Relaxed structures from a DFT study of a free-standing (112) film of 8 cation layers cut from tetragonal (P42/nmc) Hf0.5Zr0.5O2; indexed on a 3.6 × 3.6 × 5.2 Å cell, Hf and Zr in alternate planes, with 3 HF taken up on each face per 37 Å² cell

They can include metastable forms, forms that only their symmetry keeps from distorting, and reference structures, such as a clean host or a free molecule. Many lattices were held, and may come from another functional. Learned potentials proposed many of the starting structures, and made any amorphous part.

A film (6 F, 6 H, 8 Hf, 32 O and 8 Zr atoms), relaxed in r2SCAN+rVV10:
60
Lattice="5.0625 0 0 0 7.2434 0 0 0 31" pbc="T T F"
H 3.244 2.692 6.997
O 3.421 3.618 7.246
F 2.774 0.814 7.295
H 4.396 3.731 7.294
F 0.92 3.63 7.793
H 0.397 1.828 8.08
F 3.626 5.739 8.725
O 0.471 1.27 8.865
Hf 2.331 4.125 9.146
Zr 2.363 0.34 9.16
O 1.236 5.881 9.391
O 3.094 2.268 9.59
O 0.894 3.693 10.604
Hf 4.79 2.057 10.746
O 3.648 0.085 10.789
O 3.466 4.383 10.978
Zr 5.032 5.762 10.989
O 1.123 0.561 11.17
O 3.815 2.07 12.527
O 1.206 5.587 12.579
Hf 2.497 0.459 12.73
Zr 2.56 4.02 12.832
O 1.374 2.374 13.037
O 3.756 6.039 12.997
O 1.288 0.222 14.39
O 3.866 3.893 14.391
Zr 0.066 2.255 14.601
Hf 0.005 5.878 14.562
O 3.82 0.666 14.748
O 1.319 4.285 14.787
O 3.851 5.726 16.213
O 1.285 2.102 16.252
Zr 2.597 0.514 16.398
Hf 2.536 4.134 16.438
O 3.816 2.546 16.61
O 1.335 6.119 16.608
O 3.906 0.394 17.961
O 1.225 3.972 18.003
Zr 0.029 5.991 18.168
Hf 5.028 2.308 18.269
O 3.737 4.424 18.421
O 1.284 0.697 18.473
O 3.654 2.205 19.829
Zr 2.499 4.249 20.01
O 0.934 5.629 20.021
O 1.117 2.682 20.211
Hf 2.257 0.711 20.254
O 3.425 6.318 20.396
O 0.562 0.5 21.411
O 3.767 4.13 21.607
Zr 4.892 2.427 21.839
Hf 4.861 5.886 21.853
O 2.999 1.499 22.137
F 1.095 4.271 22.274
H 2.925 0.943 22.922
F 3.454 6.381 23.209
F 0.24 1.955 23.705
H 1.868 6.279 23.704
O 0.893 6.392 23.752
H 0.714 0.074 24.003

A film (6 F, 6 H, 8 Hf, 32 O and 8 Zr atoms), relaxed in r2SCAN+rVV10:
60
Lattice="5.0625 0 0 0 7.2434 0 0 0 30.7" pbc="T T F"
H 3.61 2.531 7.01
F 3 0.774 7.289
O 3.879 3.422 7.303
H 4.87 3.411 7.379
F 1.349 3.575 7.454
H 4.485 5.796 7.902
O 3.907 5.742 8.674
F 0.644 1.221 8.829
Hf 2.542 4.03 8.974
Zr 2.572 0.287 9.143
O 1.44 5.835 9.098
O 3.225 2.216 9.669
O 0.776 3.648 10.107
Zr 0.095 5.652 10.634
Hf 5.051 1.937 10.764
O 3.835 0.066 10.854
O 3.329 4.576 10.918
O 1.295 0.309 11.018
O 3.844 2.225 12.406
O 0.795 5.129 12.455
O 1.307 2.391 12.56
Hf 2.569 0.548 12.658
Zr 2.609 4.059 12.763
O 3.333 6.013 13.274
O 0.791 0.23 13.78
Zr 0.071 2.191 14.282
Hf 0.062 5.69 14.4
O 3.858 3.875 14.504
O 3.286 1.134 14.592
O 1.333 4.013 14.658
O 3.864 6.005 16.043
O 0.755 1.641 16.109
O 1.327 6.143 16.199
Hf 2.593 4.329 16.302
Zr 2.603 0.585 16.42
O 3.322 2.545 16.923
O 0.803 4.005 17.429
Zr 0.078 5.96 17.94
Hf 0.038 2.227 18.044
O 3.838 0.383 18.143
O 3.328 4.889 18.247
O 1.314 0.551 18.295
O 3.827 2.465 19.683
O 1.305 2.708 19.85
O 0.8 5.442 19.784
Hf 2.521 0.837 19.938
Zr 2.628 4.365 20.068
O 3.308 6.369 20.597
O 0.695 0.557 21.034
Zr 0.042 2.486 21.56
O 3.973 4.182 21.604
Hf 0.013 5.987 21.728
F 3.177 1.552 21.874
O 1.377 4.274 22.028
H 1.954 4.22 22.8
F 3.885 6.441 23.25
H 2.343 6.604 23.321
F 0.478 2.001 23.412
O 1.352 6.594 23.397
H 1.085 0.243 23.69
